Relaxed structures from a DFT study of the reaction Hf-O-H* + AlMe3 → Hf-O-AlMe2* + CH4 (next cycle's ligand exchange; following O-H* + HfCl4 → O-HfCl3* + HCl and then O-HfCl3* + H2O → O-HfCl2(OH)* + HCl and then O-HfCl2(OH)* + H2O → O-HfCl(OH)2* + HCl and then O-HfCl(OH)2* + H2O → O-Hf(OH)3* + HCl; the grafted Hf is bonded to one O and one OH of the surface) on α-cristobalite SiO2(101) with 4.9 single silanols per nm²

They can include metastable forms and reference structures, such as a clean host or a free molecule. Learned potentials proposed many of the starting structures, and made any amorphous part.

A slab (H18HfO67Si32), relaxed in r2SCAN+rVV10 with the first 40 atoms held:
118
Lattice="12.8567 0 0 -2.0524 12.6918 0 0 0 25" pbc="T T F"
H 7.08 2.814 6
H 3.353 5.987 6
H -0.375 9.16 6
H 8.755 12.333 6
H 1.73 0.184 6.474
H 10.859 3.357 6.474
H 7.132 6.53 6.474
H 3.405 9.703 6.474
O 5.86 1.102 7.332
O 2.133 4.275 7.332
O 11.262 7.448 7.332
O 7.535 10.621 7.332
Si 6.589 2.542 7.355
Si 2.862 5.715 7.355
Si -0.866 8.888 7.355
Si 8.264 12.061 7.355
Si 2.254 0.294 7.843
O 9.266 0.518 7.774
Si 11.383 3.467 7.843
O 5.539 3.691 7.774
Si 7.656 6.64 7.843
O 1.812 6.864 7.774
Si 3.929 9.813 7.843
O 10.942 10.037 7.774
O 0 2.816 7.898
O 9.129 5.989 7.898
O 5.402 9.162 7.898
O 1.675 12.335 7.898
Si 5.232 0.017 8.345
O 2.383 1.84 8.29
Si 1.505 3.19 8.345
O 11.512 5.013 8.29
Si 10.634 6.363 8.345
O 7.785 8.186 8.29
Si 6.907 9.536 8.345
O 4.058 11.358 8.29
O 7.806 2.577 8.414
O 4.078 5.75 8.414
O 0.351 8.923 8.414
O 9.48 12.096 8.414
Si 9.108 1.721 8.849
Si 1.649 8.062 8.849
Si 10.78 11.238 8.85
O 10.408 2.677 8.864
Si 5.377 4.892 8.853
O 6.68 5.848 8.863
O 2.951 9.021 8.865
O -0.774 12.193 8.864
O 5.244 0.662 9.826
O 1.544 3.838 9.82
O 10.639 7.009 9.824
O 6.923 10.158 9.836
O 8.945 1.136 10.349
O 5.185 4.315 10.349
O 1.444 7.457 10.331
O 10.58 10.662 10.343
O 0.106 2.172 11.233
Si 4.583 0.427 11.276
Si 0.885 3.592 11.266
O 9.204 5.379 11.285
Si 9.998 6.79 11.288
O 5.473 8.527 11.312
Si 6.294 9.915 11.297
O 1.77 11.693 11.263
O -0.139 4.793 11.601
O 8.998 8.005 11.644
O 5.289 11.145 11.642
O 3.584 1.631 11.652
Si 9.46 1.384 11.865
Si 5.69 4.525 11.874
Si 1.954 7.659 11.853
Si -1.75 10.87 11.861
O -0.289 10.215 12.048
O 10.917 0.753 12.132
O 7.155 3.881 12.083
O 3.42 7.024 12.065
O 9.564 2.948 12.219
O 5.822 6.088 12.249
O 2.099 9.23 12.199
O -1.6 12.438 12.222
Si 1.248 10.598 12.346
O 5.779 0.448 12.38
Si 12.473 1.117 12.367
O 2.038 3.608 12.398
Si 8.685 4.298 12.378
O 11.183 6.791 12.386
Si 4.946 7.436 12.404
O 7.454 9.957 12.418
Si -0.366 5.916 12.75
Si 5.076 12.334 12.7
O 8.396 0.617 12.83
Si 3.365 2.77 12.796
O 4.65 3.753 12.844
O 0.913 6.906 12.834
Si 8.802 9.13 12.802
O 10.062 10.138 12.846
O -0.151 1.778 13.838
O 1.506 11.192 13.817
O 8.806 4.895 13.879
O 5.199 7.995 13.896
H 0.755 1.739 14.177
O 3.032 2.122 14.237
H 9.689 5.11 14.204
O -0.7 5.201 14.171
O 4.757 11.663 14.193
H -0.359 4.311 14.311
O 8.659 8.491 14.278
H 7.885 7.944 14.441
H 4.604 8.597 14.392
H 5.296 10.903 14.458
H 3.727 1.626 14.723
Hf 2.708 11.387 15.328
O 4.982 0.659 15.52
O 3.847 9.723 15.534
H 5.746 1.234 15.584
H 3.596 9.12 16.24
O 1.634 11.012 16.865
H 1.055 11.309 17.561

A slab (H18HfO67Si32), relaxed in r2SCAN+rVV10 with the first 40 atoms held:
118
Lattice="12.8567 0 0 -2.0524 12.6918 0 0 0 25" pbc="T T F"
H 7.08 2.814 6
H 3.353 5.987 6
H -0.375 9.16 6
H 8.755 12.333 6
H 1.73 0.184 6.474
H 10.859 3.357 6.474
H 7.132 6.53 6.474
H 3.405 9.703 6.474
O 5.86 1.102 7.332
O 2.133 4.275 7.332
O 11.262 7.448 7.332
O 7.535 10.621 7.332
Si 6.589 2.542 7.355
Si 2.862 5.715 7.355
Si -0.866 8.888 7.355
Si 8.264 12.061 7.355
Si 2.254 0.294 7.843
O 9.266 0.518 7.774
Si 11.383 3.467 7.843
O 5.539 3.691 7.774
Si 7.656 6.64 7.843
O 1.812 6.864 7.774
Si 3.929 9.813 7.843
O 10.942 10.037 7.774
O 0 2.816 7.898
O 9.129 5.989 7.898
O 5.402 9.162 7.898
O 1.675 12.335 7.898
Si 5.232 0.017 8.345
O 2.383 1.84 8.29
Si 1.505 3.19 8.345
O 11.512 5.013 8.29
Si 10.634 6.363 8.345
O 7.785 8.186 8.29
Si 6.907 9.536 8.345
O 4.058 11.358 8.29
O 7.806 2.577 8.414
O 4.078 5.75 8.414
O 0.351 8.923 8.414
O 9.48 12.096 8.414
Si 1.65 8.062 8.85
Si 9.107 1.72 8.853
O 10.407 2.676 8.864
Si 5.378 4.892 8.852
O 6.679 5.85 8.862
O 2.951 9.021 8.864
Si 10.781 11.237 8.854
O -0.776 12.195 8.863
O 5.215 0.671 9.82
O 1.524 3.842 9.817
O 10.66 7.012 9.82
O 6.91 10.185 9.826
O 5.205 4.31 10.349
O 1.457 7.45 10.33
O 8.936 1.145 10.357
O 10.6 10.658 10.352
O 0.083 2.184 11.25
O 9.191 5.369 11.239
Si 4.555 0.467 11.277
Si 0.854 3.609 11.26
Si 9.986 6.781 11.26
O 5.457 8.547 11.264
Si 6.259 9.949 11.281
O 1.732 11.739 11.299
O 3.56 1.682 11.64
O -0.176 4.813 11.582
O 8.974 7.995 11.588
O 5.251 11.163 11.648
Si 9.427 1.38 11.885
Si 5.681 4.547 11.879
Si 1.942 7.686 11.858
Si 11.092 10.87 11.884
O 7.147 3.928 12.15
O 3.41 7.064 12.108
O -0.3 10.249 12.133
O 10.889 0.767 12.16
O 9.534 2.948 12.243
O 5.814 6.119 12.218
O 2.073 9.257 12.171
O -1.649 12.439 12.242
O 5.769 0.515 12.354
Si 12.445 1.131 12.385
O 2.009 3.66 12.387
Si 8.693 4.319 12.374
O 11.141 6.798 12.393
Si 4.946 7.471 12.373
O 7.43 9.973 12.397
Si 1.252 10.632 12.395
Si -0.39 5.934 12.734
Si 8.754 9.109 12.746
Si 5.02 12.344 12.72
O 8.364 0.608 12.843
Si 3.333 2.818 12.788
O 4.624 3.797 12.843
O 0.885 6.925 12.822
O 10.026 10.103 12.835
O 8.93 4.989 13.843
O -0.163 1.792 13.853
O 5.13 8.109 13.856
O 1.573 11.193 13.858
H 0.75 1.769 14.176
O 2.986 2.182 14.228
H 9.843 4.96 14.163
O -0.742 5.213 14.153
H 6.028 8.121 14.21
O 8.415 8.383 14.163
O 4.615 11.72 14.193
H -0.305 4.378 14.349
H 8.786 7.508 14.315
H 5.061 10.949 14.572
H 3.717 1.784 14.764
H 5.791 1.403 15.374
O 4.961 0.946 15.518
Hf 2.564 11.678 15.484
O 3.852 10.379 16.204
O 1.186 11.577 16.793
H 3.705 9.72 16.883
H 0.335 11.618 17.217

A slab (H18HfO67Si32), relaxed in r2SCAN+rVV10 with the first 40 atoms held:
118
Lattice="12.8567 0 0 -2.0524 12.6918 0 0 0 25" pbc="T T F"
H 7.08 2.814 6
H 3.353 5.987 6
H -0.375 9.16 6
H 8.755 12.333 6
H 1.73 0.184 6.474
H 10.859 3.357 6.474
H 7.132 6.53 6.474
H 3.405 9.703 6.474
O 5.86 1.102 7.332
O 2.133 4.275 7.332
O 11.262 7.448 7.332
O 7.535 10.621 7.332
Si 6.589 2.542 7.355
Si 2.862 5.715 7.355
Si -0.866 8.888 7.355
Si 8.264 12.061 7.355
Si 2.254 0.294 7.843
O 9.266 0.518 7.774
Si 11.383 3.467 7.843
O 5.539 3.691 7.774
Si 7.656 6.64 7.843
O 1.812 6.864 7.774
Si 3.929 9.813 7.843
O 10.942 10.037 7.774
O 0 2.816 7.898
O 9.129 5.989 7.898
O 5.402 9.162 7.898
O 1.675 12.335 7.898
Si 5.232 0.017 8.345
O 2.383 1.84 8.29
Si 1.505 3.19 8.345
O 11.512 5.013 8.29
Si 10.634 6.363 8.345
O 7.785 8.186 8.29
Si 6.907 9.536 8.345
O 4.058 11.358 8.29
O 7.806 2.577 8.414
O 4.078 5.75 8.414
O 0.351 8.923 8.414
O 9.48 12.096 8.414
Si 9.108 1.721 8.849
Si 1.649 8.062 8.849
Si 10.78 11.238 8.85
O 10.407 2.677 8.864
Si 5.377 4.892 8.853
O 6.679 5.848 8.863
O 2.951 9.021 8.865
O -0.774 12.193 8.864
O 5.243 0.663 9.826
O 1.543 3.839 9.819
O 10.638 7.01 9.824
O 6.921 10.158 9.835
O 8.947 1.134 10.348
O 5.186 4.316 10.349
O 1.445 7.456 10.33
O 10.582 10.661 10.343
O 0.105 2.175 11.232
Si 4.582 0.431 11.276
Si 0.883 3.595 11.265
O 9.199 5.384 11.287
Si 9.996 6.793 11.288
O 5.471 8.529 11.316
Si 6.292 9.919 11.297
O 1.771 11.696 11.265
O -0.141 4.796 11.6
O 8.998 8.011 11.642
O 5.288 11.149 11.642
O 3.581 1.633 11.65
Si 9.461 1.385 11.865
Si 5.689 4.525 11.876
Si 1.954 7.66 11.852
Si -1.749 10.872 11.861
O 10.918 0.756 12.137
O 7.154 3.882 12.087
O 3.419 7.025 12.067
O -0.288 10.218 12.052
O 9.564 2.951 12.212
O 2.1 9.231 12.196
O -1.6 12.44 12.219
O 5.821 6.089 12.251
Si 1.251 10.599 12.346
O 5.78 0.456 12.378
Si 12.474 1.12 12.367
O 2.037 3.612 12.397
Si 8.685 4.3 12.379
O 11.182 6.793 12.386
Si 4.946 7.437 12.406
O 7.454 9.962 12.417
Si -0.368 5.918 12.749
Si 5.074 12.339 12.699
O 8.396 0.62 12.83
Si 3.362 2.773 12.795
O 4.649 3.753 12.844
O 0.911 6.908 12.834
Si 8.801 9.134 12.801
O 10.062 10.141 12.847
O -0.145 1.78 13.838
O 1.513 11.189 13.819
O 8.812 4.891 13.881
O 5.199 7.994 13.9
H 0.763 1.746 14.172
O 3.025 2.124 14.234
H 9.695 5.109 14.203
O -0.703 5.203 14.17
O 4.751 11.672 14.192
H -0.358 4.315 14.313
O 8.655 8.494 14.276
H 7.868 7.966 14.444
H 4.609 8.601 14.394
H 5.288 10.916 14.469
H 3.718 1.628 14.724
Hf 2.704 11.391 15.337
O 4.977 0.666 15.517
H 5.751 1.23 15.527
O 3.862 9.74 15.548
H 3.626 9.138 16.259
O 1.62 11.022 16.864
H 0.967 11.237 17.524

A slab (H18HfO67Si32), relaxed in r2SCAN+rVV10 with the first 40 atoms held:
118
Lattice="12.8567 0 0 -2.0524 12.6918 0 0 0 27.5" pbc="T T F"
H 7.08 2.814 6
H 3.353 5.987 6
H -0.375 9.16 6
H 8.755 12.333 6
H 1.73 0.184 6.474
H 10.859 3.357 6.474
H 7.132 6.53 6.474
H 3.405 9.703 6.474
O 5.86 1.102 7.332
O 2.133 4.275 7.332
O 11.262 7.448 7.332
O 7.535 10.621 7.332
Si 6.589 2.542 7.355
Si 2.862 5.715 7.355
Si -0.866 8.888 7.355
Si 8.264 12.061 7.355
Si 2.254 0.294 7.843
O 9.266 0.518 7.774
Si 11.383 3.467 7.843
O 5.539 3.691 7.774
Si 7.656 6.64 7.843
O 1.812 6.864 7.774
Si 3.929 9.813 7.843
O 10.942 10.037 7.774
O 0 2.816 7.898
O 9.129 5.989 7.898
O 5.402 9.162 7.898
O 1.675 12.335 7.898
Si 5.232 0.017 8.345
O 2.383 1.84 8.29
Si 1.505 3.19 8.345
O 11.512 5.013 8.29
Si 10.634 6.363 8.345
O 7.785 8.186 8.29
Si 6.907 9.536 8.345
O 4.058 11.358 8.29
O 7.806 2.577 8.414
O 4.078 5.75 8.414
O 0.351 8.923 8.414
O 9.48 12.096 8.414
Si 9.108 1.721 8.849
Si 1.648 8.062 8.849
Si 10.78 11.238 8.85
O 10.408 2.677 8.864
Si 5.376 4.892 8.853
O 6.679 5.847 8.863
O 2.951 9.02 8.864
O -0.774 12.193 8.864
O 5.244 0.662 9.827
O 1.544 3.839 9.82
O 10.639 7.009 9.825
O 6.923 10.158 9.835
O 8.945 1.136 10.349
O 5.184 4.316 10.349
O 1.445 7.457 10.331
O 10.581 10.662 10.343
O 0.107 2.172 11.232
Si 4.583 0.427 11.277
Si 0.885 3.593 11.266
O 9.203 5.379 11.285
Si 9.998 6.789 11.288
O 5.473 8.525 11.311
Si 6.294 9.915 11.296
O 1.77 11.693 11.264
O -0.14 4.792 11.602
O 8.998 8.006 11.643
O 5.289 11.144 11.641
O 3.584 1.631 11.652
Si 9.46 1.384 11.865
Si 5.689 4.524 11.875
Si 1.954 7.659 11.853
Si -1.75 10.87 11.861
O 10.918 0.754 12.133
O 7.154 3.88 12.081
O 3.42 7.024 12.066
O -0.289 10.215 12.05
O 9.563 2.948 12.218
O 2.099 9.23 12.199
O -1.6 12.438 12.222
O 5.822 6.087 12.251
Si 1.249 10.597 12.347
O 5.779 0.448 12.38
Si 12.473 1.118 12.366
O 2.038 3.61 12.397
Si 8.683 4.298 12.378
O 11.183 6.79 12.387
Si 4.947 7.436 12.404
O 7.454 9.957 12.417
Si 5.076 12.334 12.699
O 8.396 0.616 12.829
Si 3.364 2.771 12.795
O 4.65 3.752 12.845
Si -0.366 5.915 12.75
O 0.912 6.906 12.834
Si 8.801 9.13 12.801
O 10.062 10.137 12.846
O -0.149 1.779 13.837
O 1.506 11.189 13.819
O 8.803 4.895 13.879
O 5.2 7.997 13.895
H 0.757 1.742 14.175
O 3.028 2.123 14.236
H 9.684 5.114 14.205
O -0.698 5.201 14.173
O 4.757 11.663 14.192
H -0.358 4.31 14.311
O 8.657 8.49 14.277
H 7.877 7.952 14.442
H 4.605 8.598 14.394
H 5.295 10.904 14.46
H 3.721 1.625 14.722
Hf 2.709 11.386 15.33
O 4.983 0.659 15.514
O 3.851 9.723 15.534
H 5.75 1.231 15.554
H 3.608 9.121 16.244
O 1.638 11.018 16.87
H 1.047 11.315 17.557

A slab (AlC3H27HfO67Si32), relaxed in r2SCAN+rVV10 with the first 40 atoms held:
131
Lattice="12.8567 0 0 -2.0524 12.6918 0 0 0 27.5" pbc="T T F"
H 7.08 2.814 6
H 3.353 5.987 6
H -0.375 9.16 6
H 8.755 12.333 6
H 1.73 0.184 6.474
H 10.859 3.357 6.474
H 7.132 6.53 6.474
H 3.405 9.703 6.474
O 5.86 1.102 7.332
O 2.133 4.275 7.332
O 11.262 7.448 7.332
O 7.535 10.621 7.332
Si 6.589 2.542 7.355
Si 2.862 5.715 7.355
Si -0.866 8.888 7.355
Si 8.264 12.061 7.355
Si 2.254 0.294 7.843
O 9.266 0.518 7.774
Si 11.383 3.467 7.843
O 5.539 3.691 7.774
Si 7.656 6.64 7.843
O 1.812 6.864 7.774
Si 3.929 9.813 7.843
O 10.942 10.037 7.774
O 0 2.816 7.898
O 9.129 5.989 7.898
O 5.402 9.162 7.898
O 1.675 12.335 7.898
Si 5.232 0.017 8.345
O 2.383 1.84 8.29
Si 1.505 3.19 8.345
O 11.512 5.013 8.29
Si 10.634 6.363 8.345
O 7.785 8.186 8.29
Si 6.907 9.536 8.345
O 4.058 11.358 8.29
O 7.806 2.577 8.414
O 4.078 5.75 8.414
O 0.351 8.923 8.414
O 9.48 12.096 8.414
Si 1.648 8.063 8.847
Si 9.109 1.721 8.852
O 10.407 2.678 8.864
Si 5.377 4.891 8.854
O 6.678 5.85 8.863
O 2.952 9.018 8.865
Si 10.783 11.237 8.856
O -0.775 12.196 8.863
O 5.22 0.664 9.824
O 1.517 3.861 9.805
O 10.681 7.011 9.816
O 6.893 10.17 9.838
O 1.436 7.451 10.325
O 8.948 1.151 10.358
O 5.199 4.313 10.353
O 10.613 10.659 10.356
O 0.112 2.179 11.239
Si 0.855 3.619 11.248
O 9.17 5.383 11.214
Si 9.983 6.784 11.244
Si 4.561 0.457 11.283
O 5.447 8.554 11.313
Si 6.264 9.952 11.306
O 1.746 11.724 11.301
O 8.983 8.013 11.539
O 3.561 1.67 11.638
O -0.195 4.804 11.576
O 5.273 11.172 11.699
Si 9.445 1.403 11.881
Si 5.671 4.532 11.888
Si 1.918 7.671 11.852
Si -1.756 10.869 11.891
O 7.146 3.929 12.147
O 3.385 7.034 12.085
O 10.906 0.795 12.164
O 9.547 2.975 12.229
O 5.797 6.107 12.237
O 2.076 9.236 12.187
O -0.289 10.254 12.15
O -1.646 12.438 12.251
O 5.771 0.505 12.364
Si 12.468 1.142 12.388
O 2.027 3.698 12.35
Si 8.69 4.335 12.358
O 11.122 6.787 12.394
Si 4.912 7.446 12.369
O 7.442 9.953 12.415
Si 1.268 10.624 12.405
Si -0.411 5.919 12.734
Si 8.775 9.087 12.736
O 8.383 0.644 12.845
Si 3.314 2.811 12.778
O 0.864 6.913 12.82
O 10.036 10.093 12.836
Si 5.04 12.376 12.751
O 4.625 3.769 12.852
O -0.126 1.819 13.844
O 8.927 5.023 13.82
O 5.027 8.054 13.886
O 1.625 11.177 13.862
H 0.796 1.816 14.15
O -0.762 5.195 14.15
O 8.469 8.296 14.122
O 2.889 2.182 14.196
H 9.835 4.974 14.155
H 8.771 7.383 14.192
H 5.919 8.159 14.244
H -0.335 4.352 14.341
O 4.698 11.793 14.259
H 3.562 1.66 14.717
H 5.395 11.281 14.711
H 3.825 9.078 14.914
H 6.759 10.213 15.045
O 4.729 0.835 15.428
H 5.504 1.399 15.412
Hf 2.599 11.532 15.531
O 3.564 9.665 15.644
C 6.613 10.188 16.134
H 7.248 9.353 16.446
H 7.103 11.091 16.518
O 1.165 11.286 16.764
H 6.803 0.02 17.003
Al 4.812 9.964 16.959
H 0.343 10.85 16.976
C 4.224 11.874 17.468
H 3.276 12.251 17.869
H 4.809 7.671 18.112
C 4.635 8.702 18.436
H 4.791 11.687 18.393
H 3.637 8.728 18.882
H 5.35 8.898 19.241

A slab (AlC3H27HfO67Si32), relaxed in r2SCAN+rVV10 with the first 40 atoms held:
131
Lattice="12.8567 0 0 -2.0524 12.6918 0 0 0 27.5" pbc="T T F"
H 7.08 2.814 6
H 3.353 5.987 6
H -0.375 9.16 6
H 8.755 12.333 6
H 1.73 0.184 6.474
H 10.859 3.357 6.474
H 7.132 6.53 6.474
H 3.405 9.703 6.474
O 5.86 1.102 7.332
O 2.133 4.275 7.332
O 11.262 7.448 7.332
O 7.535 10.621 7.332
Si 6.589 2.542 7.355
Si 2.862 5.715 7.355
Si -0.866 8.888 7.355
Si 8.264 12.061 7.355
Si 2.254 0.294 7.843
O 9.266 0.518 7.774
Si 11.383 3.467 7.843
O 5.539 3.691 7.774
Si 7.656 6.64 7.843
O 1.812 6.864 7.774
Si 3.929 9.813 7.843
O 10.942 10.037 7.774
O 0 2.816 7.898
O 9.129 5.989 7.898
O 5.402 9.162 7.898
O 1.675 12.335 7.898
Si 5.232 0.017 8.345
O 2.383 1.84 8.29
Si 1.505 3.19 8.345
O 11.512 5.013 8.29
Si 10.634 6.363 8.345
O 7.785 8.186 8.29
Si 6.907 9.536 8.345
O 4.058 11.358 8.29
O 7.806 2.577 8.414
O 4.078 5.75 8.414
O 0.351 8.923 8.414
O 9.48 12.096 8.414
Si 1.648 8.062 8.847
Si 9.109 1.721 8.851
O 10.407 2.678 8.864
Si 5.377 4.891 8.854
O 6.678 5.85 8.863
O 2.952 9.018 8.866
Si 10.783 11.237 8.856
O -0.775 12.196 8.863
O 5.22 0.666 9.823
O 1.517 3.862 9.805
O 10.68 7.011 9.816
O 6.892 10.17 9.838
O 1.435 7.45 10.324
O 8.948 1.151 10.358
O 5.2 4.312 10.353
O 10.615 10.659 10.356
O 0.114 2.179 11.239
Si 0.856 3.619 11.249
O 9.169 5.384 11.214
Si 9.983 6.784 11.244
Si 4.562 0.457 11.282
O 5.449 8.553 11.316
Si 6.265 9.952 11.308
O 1.747 11.724 11.298
O 8.983 8.013 11.541
O 3.56 1.669 11.639
O -0.194 4.804 11.577
O 5.274 11.171 11.702
Si 9.447 1.404 11.881
Si 5.672 4.531 11.888
Si 1.918 7.67 11.851
Si -1.754 10.87 11.891
O 7.147 3.927 12.147
O 3.385 7.032 12.081
O 10.908 0.795 12.164
O 9.548 2.976 12.227
O 5.796 6.106 12.238
O 2.076 9.236 12.183
O -0.287 10.255 12.152
O 2.029 3.699 12.349
O -1.645 12.439 12.251
O 5.772 0.505 12.363
Si 12.469 1.142 12.389
Si 8.69 4.335 12.359
O 11.122 6.787 12.393
Si 4.911 7.444 12.37
O 7.444 9.954 12.415
Si 1.271 10.624 12.403
Si -0.411 5.92 12.734
Si 8.776 9.087 12.738
O 8.384 0.646 12.844
Si 3.314 2.811 12.778
O 0.864 6.914 12.819
O 10.038 10.093 12.837
Si 5.041 12.377 12.752
O 4.627 3.766 12.852
O -0.125 1.818 13.845
O 8.928 5.022 13.82
O 5.021 8.049 13.887
O 1.63 11.177 13.859
O 8.472 8.298 14.125
H 0.797 1.816 14.151
O 2.887 2.183 14.196
H 9.835 4.974 14.155
O -0.762 5.197 14.151
H 8.772 7.385 14.196
H 5.911 8.154 14.249
H -0.333 4.356 14.346
O 4.7 11.801 14.262
H 3.56 1.661 14.719
H 5.397 11.292 14.716
H 3.817 9.078 14.912
H 6.746 10.166 15.034
O 4.729 0.837 15.428
H 5.51 1.389 15.372
Hf 2.594 11.533 15.531
O 3.559 9.665 15.643
C 6.606 10.224 16.122
H 7.054 11.176 16.431
H 7.282 9.447 16.497
O 1.143 11.292 16.748
H 0.302 10.87 16.904
H 6.752 0.022 17.017
Al 4.813 9.964 16.956
C 4.201 11.86 17.484
H 3.245 12.208 17.893
H 4.843 7.653 18.069
C 4.651 8.675 18.411
H 4.784 11.688 18.401
H 3.65 8.677 18.852
H 5.358 8.87 19.223

A slab (AlC3H27HfO67Si32), relaxed in r2SCAN+rVV10 with the first 40 atoms held:
131
Lattice="12.8567 0 0 -2.0524 12.6918 0 0 0 27.5" pbc="T T F"
H 7.08 2.814 6
H 3.353 5.987 6
H -0.375 9.16 6
H 8.755 12.333 6
H 1.73 0.184 6.474
H 10.859 3.357 6.474
H 7.132 6.53 6.474
H 3.405 9.703 6.474
O 5.86 1.102 7.332
O 2.133 4.275 7.332
O 11.262 7.448 7.332
O 7.535 10.621 7.332
Si 6.589 2.542 7.355
Si 2.862 5.715 7.355
Si -0.866 8.888 7.355
Si 8.264 12.061 7.355
Si 2.254 0.294 7.843
O 9.266 0.518 7.774
Si 11.383 3.467 7.843
O 5.539 3.691 7.774
Si 7.656 6.64 7.843
O 1.812 6.864 7.774
Si 3.929 9.813 7.843
O 10.942 10.037 7.774
O 0 2.816 7.898
O 9.129 5.989 7.898
O 5.402 9.162 7.898
O 1.675 12.335 7.898
Si 5.232 0.017 8.345
O 2.383 1.84 8.29
Si 1.505 3.19 8.345
O 11.512 5.013 8.29
Si 10.634 6.363 8.345
O 7.785 8.186 8.29
Si 6.907 9.536 8.345
O 4.058 11.358 8.29
O 7.806 2.577 8.414
O 4.078 5.75 8.414
O 0.351 8.923 8.414
O 9.48 12.096 8.414
Si 9.108 1.719 8.85
Si 1.648 8.063 8.846
O 10.406 2.678 8.864
Si 5.376 4.891 8.853
O 6.678 5.849 8.864
O 2.953 9.017 8.866
Si 10.784 11.239 8.852
O -0.775 12.198 8.862
O 5.231 0.669 9.822
O 1.532 3.868 9.802
O 10.64 6.998 9.829
O 6.913 10.166 9.837
O 8.951 1.12 10.345
O 5.185 4.309 10.348
O 1.429 7.459 10.326
O 10.63 10.662 10.352
O 0.104 2.2 11.217
Si 0.869 3.627 11.245
Si 4.582 0.446 11.282
O 9.192 5.393 11.317
Si 10.002 6.792 11.295
O 5.504 8.524 11.318
Si 6.293 9.937 11.306
O 1.783 11.705 11.29
O -0.165 4.818 11.582
O 9.015 8.026 11.629
O 3.572 1.645 11.65
O 5.275 11.141 11.678
Si 1.944 7.665 11.844
Si 9.467 1.374 11.861
Si 5.686 4.499 11.877
Si -1.714 10.903 11.874
O 3.416 7.022 12.025
O 10.932 0.761 12.133
O 7.152 3.866 12.091
O -0.26 10.26 12.139
O 9.565 2.944 12.19
O 5.82 6.071 12.246
O 2.108 9.228 12.195
O -1.58 12.475 12.208
O 2.041 3.675 12.349
O 5.796 0.49 12.361
Si 12.484 1.149 12.36
Si 8.683 4.285 12.389
O 11.183 6.811 12.397
Si 4.938 7.412 12.351
O 7.464 9.978 12.421
Si 1.298 10.616 12.399
Si -0.369 5.925 12.75
Si 5.063 12.351 12.724
O 8.415 0.602 12.832
Si 3.327 2.794 12.782
O 0.916 6.907 12.834
Si 8.822 9.15 12.772
O 10.062 10.183 12.84
O 4.641 3.745 12.852
O -0.13 1.818 13.823
O 8.806 4.833 13.905
O 5.013 8.017 13.875
O 1.65 11.182 13.855
H 0.788 1.809 14.144
O 2.906 2.171 14.205
H 9.682 5.078 14.224
O -0.699 5.202 14.166
O 8.624 8.372 14.178
O 4.724 11.741 14.231
H -0.346 4.318 14.314
H 5.881 7.999 14.296
H 5.401 11.18 14.637
H 3.583 1.656 14.72
H 3.834 9.04 14.916
H 8.502 8.883 14.984
H 6.796 10.133 15.329
O 4.794 0.829 15.42
H 5.545 1.424 15.438
Hf 2.655 11.53 15.501
O 3.564 9.635 15.637
H 6.842 8.651 16.285
C 6.576 9.715 16.321
O 1.27 11.288 16.792
H 4.966 12.595 16.854
Al 4.723 9.861 17.042
H 7.283 10.187 17.012
H 0.594 10.71 17.137
C 4.381 11.851 17.403
H 3.475 12.341 17.777
H 4.325 7.662 18.307
H 4.949 11.703 18.334
C 4.278 8.724 18.564
H 3.265 8.915 18.932
H 4.955 8.871 19.412
